Relaxed structures: Zr10Ga6C

The amount of Ti in Zr10Ga6C was varied, by putting it in place of one Zr atom (site 3 of 3) in cells of 34 and 17 atoms. In each cell the atoms and the lattice relaxed.

Zr10Ga6C (P-31m), relaxed in HSE06:
{"group": "P-31m", "cell": {"a": 8.088, "c": 5.767}, "sites": [["C", "1a", 0, 0, 0], ["Ga", "6k", 0, 0.3973, 0.7463], ["Zr", "2c", "1/3", "2/3", 0], ["Zr", "2d", "1/3", "2/3", 0.5], ["Zr", "6k", 0, 0.2327, 0.2374]]}

Ti substituting for Zr (site 3 of 3) in Zr10Ga6C (P-31m), 5% Ti, relaxed in r2SCAN:
34
Lattice="8.0986 0 -0.0128 -4.0493 7 0.0064 -0.0179 0 11.4424" pbc="T T T"
C 0.047 0 0.042
Zr 4.05 2.336 0
Zr 0.001 4.664 0.007
Ti 1.838 0 1.238
Ga 4.867 0 1.437
Zr -0.94 1.629 1.391
Zr 3.11 5.371 1.384
Ga 1.605 2.718 1.454
Ga -2.444 4.282 1.46
Zr 4.043 2.329 2.845
Zr -0.007 4.671 2.851
Ga 3.207 0 4.263
Zr 0.931 1.626 4.33
Ga 6.482 2.779 4.256
Ga 2.432 4.221 4.262
Zr 4.98 5.374 4.323
Zr 6.181 0 4.359
C 8.086 0 5.708
Zr 4.036 2.338 5.707
Zr -0.013 4.662 5.713
Zr 1.879 0 7.078
Zr -0.955 1.638 7.094
Zr 3.094 5.362 7.088
Ga 4.874 0 7.162
Ga 1.597 2.779 7.174
Ga -2.453 4.221 7.18
Zr 4.037 2.328 8.587
Zr -0.012 4.672 8.593
Ga 3.206 0 10.009
Ga -1.617 2.771 9.998
Ga 2.432 4.229 9.991
Zr 6.204 0 10.087
Zr 0.941 1.642 10.082
Zr -3.108 5.358 10.088

Ti substituting for Zr (site 3 of 3) in Zr10Ga6C (P-31m), 5% Ti, relaxed in PBEsol:
34
Lattice="8.0671 0 -0.0134 -4.0336 6.9685 0.0067 -0.0191 0 11.1542" pbc="T T T"
C 0.043 0 0.04
Zr 4.038 2.336 0.006
Zr 0.005 4.632 0.013
Ti 1.827 0 1.24
Ga 4.845 0 1.421
Zr 7.124 1.619 1.35
Ga 1.594 2.685 1.42
Ga -2.439 4.283 1.427
Zr 3.09 5.35 1.357
Zr 4.034 2.346 2.768
Zr 0 4.623 2.775
Ga 3.179 0 4.085
Zr 6.152 0 4.242
Zr 0.928 1.616 4.21
Ga 6.461 2.756 4.158
Ga 2.428 4.212 4.165
Zr -3.106 5.352 4.217
C 8.054 0 5.561
Zr 4.02 2.311 5.555
Zr -0.014 4.658 5.562
Zr 1.877 0 6.902
Zr -0.95 1.63 6.923
Zr 3.084 5.338 6.917
Ga 4.873 0 7
Ga 1.587 2.764 6.99
Ga 5.62 4.204 6.983
Zr 4.017 2.315 8.373
Zr -0.016 4.653 8.379
Ga -1.608 2.751 9.736
Ga 2.426 4.218 9.729
Ga 3.183 0 9.769
Zr 6.179 0 9.827
Zr 0.937 1.633 9.824
Zr -3.097 5.336 9.831

Ti substituting for Zr (site 3 of 3) in Zr10Ga6C (P-31m), 5% Ti, relaxed in HSE06:
34
Lattice="8.0748 0 -0.0132 -4.0374 6.9823 0.0066 -0.0182 0 11.4942" pbc="T T T"
C 0.048 0 0.046
Zr 4.035 2.329 0
Zr -0.003 4.653 0.007
Ti 1.821 0 1.216
Ga 4.851 0 1.434
Zr -0.93 1.621 1.394
Zr 3.107 5.362 1.387
Ga 1.601 2.717 1.46
Ga -2.436 4.265 1.467
Zr 4.029 2.311 2.861
Zr -0.009 4.671 2.867
Ga 3.203 0 4.303
Ga 6.461 2.776 4.27
Ga 2.424 4.206 4.277
Zr 4.96 5.366 4.348
Zr 6.174 0 4.389
Zr 0.923 1.617 4.355
C 8.063 0 5.735
Zr 4.025 2.337 5.732
Zr -0.012 4.645 5.738
Zr 1.866 0 7.099
Zr -0.949 1.627 7.12
Zr 3.089 5.355 7.113
Ga 4.855 0 7.189
Ga 1.594 2.775 7.206
Ga -2.443 4.207 7.213
Zr 4.025 2.321 8.625
Zr -0.012 4.661 8.632
Ga -1.615 2.767 10.046
Ga 2.422 4.215 10.04
Ga 3.202 0 10.055
Zr 6.19 0 10.145
Zr 0.934 1.633 10.133
Zr -3.103 5.35 10.139

Ti substituting for Zr (site 3 of 3) in Zr10Ga6C (P-31m), 10% Ti, relaxed in r2SCAN:
17
Lattice="-0.0156 0 5.7191 8.0775 0 -0.0224 -4.0388 6.9702 0.0112" pbc="T T T"
C 0.043 0 0.043
Ti 1.826 0 1.221
Ga 4.846 0 1.418
Zr -0.939 1.626 1.396
Zr 3.1 5.344 1.385
Ga 1.602 2.71 1.454
Ga -2.436 4.26 1.465
Zr 4.029 2.306 2.851
Zr -0.009 4.664 2.862
Ga 6.463 2.764 4.248
Ga 3.21 0 4.3
Zr 0.936 1.629 4.336
Ga 2.425 4.206 4.259
Zr -3.103 5.342 4.347
Zr 6.175 0 4.371
Zr 4.021 2.339 5.707
Zr -0.018 4.631 5.718

Ti substituting for Zr (site 3 of 3) in Zr10Ga6C (P-31m), 10% Ti, relaxed in PBEsol:
17
Lattice="-0.0187 0 5.5712 8.0531 0 -0.0263 -4.0266 6.939 0.0131" pbc="T T T"
C 0.039 0 0.039
Ti 1.822 0 1.214
Ga 4.84 0 1.407
Zr -0.939 1.615 1.369
Ga 1.594 2.686 1.41
Ga -2.433 4.253 1.424
Zr 3.087 5.324 1.356
Zr 4.019 2.318 2.773
Zr -0.008 4.621 2.786
Ga 3.185 0 4.142
Ga 6.445 2.744 4.143
Zr 6.151 0 4.248
Zr 0.93 1.615 4.215
Ga 2.418 4.195 4.157
Zr -3.097 5.324 4.228
Zr 4.009 2.32 5.557
Zr -0.018 4.619 5.57

Ti substituting for Zr (site 3 of 3) in Zr10Ga6C (P-31m), 10% Ti, relaxed in HSE06:
17
Lattice="-0.0144 0 5.7556 8.0424 0 -0.021 -4.0212 6.9497 0.0105" pbc="T T T"
C 0.046 0 0.048
Ti 1.81 0 1.206
Ga 4.818 0 1.414
Zr -0.929 1.617 1.405
Zr 3.092 5.333 1.395
Ga 1.596 2.708 1.467
Ga -2.425 4.242 1.478
Zr 4.011 2.284 2.872
Zr -0.01 4.666 2.882
Ga -1.608 2.76 4.289
Ga 2.414 4.19 4.279
Ga 3.207 0 4.351
Zr 6.158 0 4.41
Zr 0.928 1.619 4.367
Zr -3.094 5.33 4.378
Zr 4.001 2.339 5.743
Zr -0.02 4.61 5.754
